Relaxed point defects in Li4Mg2Cu6As4S13 (I-42m)

Each is one defect in a periodic cell, named by the atoms that it adds and removes. Nearby atoms may have rearranged, and its site needn't be the most stable one. Unless it was free, the lattice is the bulk crystal's, which may come from another functional.

Ni in place of one Cu atom (As8Cu11Li8Mg4NiS26, charge +2, atomic moments summing to 0.8 μB), relaxed in HSE06:
58
Lattice="10.4322 0 0 0 -10.4322 0 0 0 -10.5584" pbc="T T T"
Cu 0.016 -8.415 -10.555
Cu 10.43 -2.578 -10.556
Li 2.763 -5.262 -10.519
Li 5.207 -2.605 -10.465
Ni 2.146 -10.257 -10.352
S 1.257 -6.875 -9.361
S 6.88 -1.163 -9.393
S 3.754 -9.154 -9.318
S 9.1 -3.764 -9.303
S 6.446 -6.52 -8.964
S 4.1 -4.064 -8.84
Cu 0.283 -10.418 -8.414
As 7.896 -7.893 -7.982
As 2.704 -7.763 -7.858
Mg 10.413 -5.295 -7.923
As 2.684 -2.622 -7.935
As 7.843 -2.531 -7.873
Mg 5.263 -0.054 -7.908
Cu 5.238 -5.468 -7.438
S 9.321 -1.133 -6.989
S 1.345 -9.222 -6.879
S 6.49 -8.901 -6.512
S 8.796 -6.463 -6.466
S 1.47 -3.918 -6.529
S 4.043 -1.625 -6.43
Cu 5.257 -7.429 -5.372
Li 10.4 -7.953 -5.329
Cu 2.686 -5.238 -5.28
Cu 7.256 -5.23 -5.263
Li 10.38 -2.495 -5.251
Li 7.902 -0.033 -5.334
S 4.915 -5.202 -5.244
Li 2.587 -0.014 -5.229
Cu 5.224 -2.993 -4.997
S 4.016 -8.82 -4.067
S 1.473 -6.56 -4.031
S 8.775 -3.988 -4.046
S 6.492 -1.498 -3.965
S 9.125 -9.197 -3.73
S 1.164 -1.143 -3.588
Cu 5.24 -4.941 -3.049
As 7.781 -7.735 -2.73
Mg 5.169 -10.396 -2.585
As 2.657 -7.817 -2.566
Mg 10.389 -5.24 -2.644
As 2.635 -2.49 -2.628
As 7.898 -2.549 -2.533
Cu 10.176 -10.424 -2.234
S 4.081 -6.359 -1.688
S 6.437 -3.885 -1.521
S 6.769 -9.133 -1.259
S 1.346 -3.751 -1.258
S 9.213 -6.863 -1.2
S 3.555 -1.104 -1.077
Cu 8.28 -10.425 -0.267
Li 5.231 -7.73 -0.052
S 0.047 -0.356 -0.052
Li 7.719 -5.285 -0.019

Ni in place of one Cu atom (As8Cu11Li8Mg4NiS26, charge +1, atomic moments summing to 1.9 μB), relaxed in HSE06:
58
Lattice="10.4322 0 0 0 -10.4322 0 0 0 -10.5584" pbc="T T T"
Li 2.7 -5.22 -10.551
Cu 0.002 -8.177 -10.54
Li 5.268 -7.755 -10.534
Li 7.736 -5.188 -10.542
Li 5.207 -2.694 -10.501
Cu 8.149 -0.013 -10.549
S 10.401 -0.012 -10.548
Cu 0.261 -2.27 -10.266
S 3.609 -9.214 -9.46
S 1.26 -6.766 -9.345
S 9.216 -3.659 -9.281
S 6.79 -1.293 -9.319
S 6.453 -6.438 -8.932
S 3.963 -4.009 -8.922
Cu 10.422 -0.025 -8.262
As 7.839 -7.896 -7.994
As 2.508 -2.645 -7.955
Mg 5.164 -0.062 -7.967
As 2.665 -7.814 -7.917
Mg 10.398 -5.272 -7.865
As 7.797 -2.673 -7.81
Cu 5.217 -5.222 -7.531
S 1.253 -9.196 -6.924
S 9.201 -1.246 -6.857
S 6.401 -8.903 -6.552
S 8.85 -6.551 -6.47
S 3.9 -1.579 -6.512
S 1.537 -4.033 -6.443
Li 2.528 -10.422 -5.284
Li 7.853 -10.426 -5.297
Li 0.016 -7.948 -5.254
Cu 5.203 -7.476 -5.291
S 5.203 -5.221 -5.265
Cu 7.476 -5.242 -5.265
Cu 5.197 -2.955 -5.291
Cu 2.939 -5.279 -5.222
Li 10.416 -2.575 -5.244
S 6.485 -1.59 -4.073
S 3.989 -8.892 -4.04
S 8.87 -3.996 -4.015
S 1.573 -6.561 -3.942
S 9.179 -9.227 -3.657
S 1.236 -1.215 -3.656
Cu 5.221 -5.214 -3.001
As 7.784 -7.782 -2.706
As 2.663 -2.604 -2.671
Mg 5.283 -0.017 -2.665
Mg 0.01 -5.22 -2.579
As 7.856 -2.577 -2.561
As 2.679 -7.915 -2.491
Cu 10.422 -0.016 -2.26
S 4.044 -6.459 -1.566
S 6.416 -3.958 -1.592
S 6.783 -9.173 -1.217
S 9.151 -6.785 -1.195
S 1.299 -3.628 -1.183
S 3.651 -1.163 -1.2
Ni 2.14 -10.017 -0.497

Ni in place of one Cu atom (As8Cu11Li8Mg4NiS26, atomic moments summing to 1 μB), relaxed in HSE06:
58
Lattice="10.4322 0 0 0 -10.4322 0 0 0 -10.5584" pbc="T T T"
Li 7.745 -5.21 -10.535
Li 5.194 -2.714 -10.536
Cu 0.254 -2.266 -10.296
S 3.638 -9.242 -9.383
S 1.274 -6.803 -9.328
S 9.219 -3.66 -9.297
S 6.767 -1.306 -9.316
S 6.424 -6.463 -8.947
S 3.958 -4.021 -8.944
Cu 0.029 -0.025 -8.292
As 7.841 -7.888 -7.997
As 2.531 -2.603 -8.003
As 2.68 -7.836 -7.875
Mg 0.002 -5.261 -7.898
Mg 5.201 -0.031 -7.935
As 7.811 -2.663 -7.82
Cu 5.2 -5.233 -7.539
S 1.245 -9.215 -6.894
S 9.205 -1.225 -6.868
S 6.45 -8.893 -6.508
S 8.854 -6.509 -6.502
S 1.542 -3.975 -6.485
S 3.926 -1.579 -6.527
Li 0.003 -7.909 -5.291
Cu 5.199 -7.481 -5.284
Cu 2.96 -5.224 -5.275
S 5.221 -5.22 -5.271
Cu 7.486 -5.221 -5.276
Cu 5.198 -2.953 -5.287
Li 2.527 -0.026 -5.291
Li 0.002 -2.526 -5.239
Li 7.893 -0.002 -5.246
S 3.931 -8.885 -4.072
S 1.541 -6.468 -4.056
S 8.858 -3.954 -4.027
S 6.448 -1.569 -4.039
S 9.245 -9.192 -3.649
S 1.263 -1.208 -3.633
Cu 5.192 -5.242 -2.999
As 7.809 -7.775 -2.72
As 2.681 -2.619 -2.666
Mg 5.194 -10.423 -2.638
As 2.524 -7.897 -2.585
Mg 0.004 -5.197 -2.615
As 7.826 -2.578 -2.54
Cu 0.278 -10.17 -2.248
S 3.954 -6.492 -1.614
S 6.417 -4.01 -1.597
S 6.768 -9.163 -1.244
S 9.176 -6.774 -1.21
S 1.288 -3.648 -1.192
S 3.653 -1.219 -1.164
Cu 0.037 -8.194 -0.022
Li 5.197 -7.781 -0.007
Li 2.674 -5.249 -0.006
Ni 2.13 -0.008 -0.005
Cu 8.099 -0.015 -0.002
S 10.335 -0.028 -0.003

Ni in place of one Cu atom (As8Cu11Li8Mg4NiS26, charge -1), loosely relaxed in HSE06:
58
Lattice="10.4322 0 0 0 -10.4322 0 0 0 -10.5584" pbc="T T T"
Li 7.724 -5.209 -10.553
Cu 8.379 -0.007 -10.553
Li 5.135 -7.859 -10.528
Li 2.661 -5.203 -10.55
Cu 0.29 -2.264 -10.248
Ni 2.322 -0.739 -9.807
S 6.839 -1.21 -9.373
S 3.518 -9.323 -9.324
S 1.243 -6.779 -9.322
S 9.171 -3.642 -9.341
S 6.394 -6.463 -8.967
S 4.033 -3.955 -9.017
As 2.661 -2.352 -8.253
Cu 0.239 -0.277 -8.287
Mg 5.216 -10.421 -7.968
As 7.85 -7.846 -8.008
Mg 0.035 -5.166 -7.914
As 7.774 -2.635 -7.86
As 2.623 -7.842 -7.844
Cu 5.187 -5.197 -7.557
S 1.178 -9.196 -6.858
S 9.185 -1.226 -6.882
S 1.581 -3.813 -6.633
S 6.466 -8.861 -6.519
S 8.859 -6.442 -6.527
S 3.984 -1.517 -6.545
Cu 2.907 -5.119 -5.352
Li 10.395 -7.88 -5.271
Cu 5.206 -7.482 -5.273
S 5.185 -5.214 -5.281
Cu 7.455 -5.19 -5.298
Cu 5.181 -2.943 -5.292
Li 0.034 -2.533 -5.315
Li 2.525 -0.013 -5.297
Li 7.848 -0.003 -5.268
S 1.555 -6.421 -4.097
S 8.845 -3.917 -4.079
S 3.953 -8.883 -4.028
S 6.398 -1.541 -4.013
S 9.171 -9.205 -3.657
S 1.229 -1.238 -3.667
Cu 5.207 -5.22 -3.001
As 7.728 -7.809 -2.693
Mg 10.391 -5.207 -2.674
As 2.631 -2.648 -2.65
As 2.543 -7.826 -2.596
As 7.842 -2.542 -2.572
Mg 5.124 -0.029 -2.521
Cu 10.424 -0.006 -2.272
S 3.978 -6.458 -1.593
S 6.446 -3.978 -1.617
S 6.809 -9.233 -1.18
S 9.143 -6.777 -1.24
S 1.212 -3.69 -1.231
S 3.549 -1.273 -1.086
S 0.181 -10.408 -0.029
Cu 10.417 -8.167 -0.006
Li 5.239 -2.643 -0.022

Ni in place of one Cu atom (As8Cu11Li8Mg4NiS26, charge +3), loosely relaxed in HSE06:
58
Lattice="10.4322 0 0 0 -10.4322 0 0 0 -10.5584" pbc="T T T"
Cu 0.252 -8.298 -10.557
Li 7.73 -5.29 -10.501
Li 5.144 -2.633 -10.538
Ni 2.137 -10.148 -10.376
S 3.786 -9.1 -9.414
S 1.357 -6.769 -9.379
S 6.781 -1.326 -9.36
S 9.095 -3.723 -9.318
S 3.892 -3.952 -9.001
S 6.252 -6.235 -8.755
Cu 0.032 0 -8.569
Mg 10.395 -5.278 -7.979
As 2.511 -2.514 -7.997
Mg 5.201 -0.092 -7.989
As 2.713 -7.795 -7.874
As 7.702 -7.675 -7.928
As 7.78 -2.646 -7.816
Cu 4.926 -4.967 -7.337
S 1.25 -9.239 -7.048
S 9.247 -1.182 -7.015
S 6.478 -8.993 -6.568
S 1.483 -3.964 -6.576
S 3.991 -1.653 -6.509
S 8.767 -6.375 -6.438
Cu 3.023 -5.189 -5.567
Li 0.041 -7.878 -5.368
Li 2.522 -0.036 -5.356
Cu 5.208 -7.807 -5.271
S 5.211 -5.619 -5.26
Cu 5.226 -3.148 -5.273
Li 10.388 -2.53 -5.331
Li 7.878 -0.1 -5.302
Cu 7.411 -5.184 -4.992
S 1.661 -6.345 -4.123
S 3.92 -8.984 -3.974
S 8.898 -3.92 -3.953
S 6.367 -1.627 -3.972
S 9.136 -9.123 -3.817
S 1.273 -1.287 -3.744
Cu 5.509 -4.969 -3.189
Cu 10.38 -10.418 -2.599
As 7.824 -7.782 -2.622
As 2.696 -7.659 -2.624
Mg 0.038 -5.218 -2.578
Mg 5.226 -10.429 -2.463
As 2.628 -2.514 -2.513
As 7.864 -2.495 -2.513
S 4.157 -6.227 -1.795
S 6.495 -3.943 -1.507
S 6.902 -9.209 -1.115
S 9.269 -6.844 -1.145
S 1.196 -3.582 -1.146
S 3.471 -1.033 -0.979
S 0.133 -0.075 -0.399
Li 2.695 -5.182 -0.087
Li 5.312 -7.606 -0.048
Cu 10.176 -2.249 -0.004
Cu 8.332 -0.257 -0.019
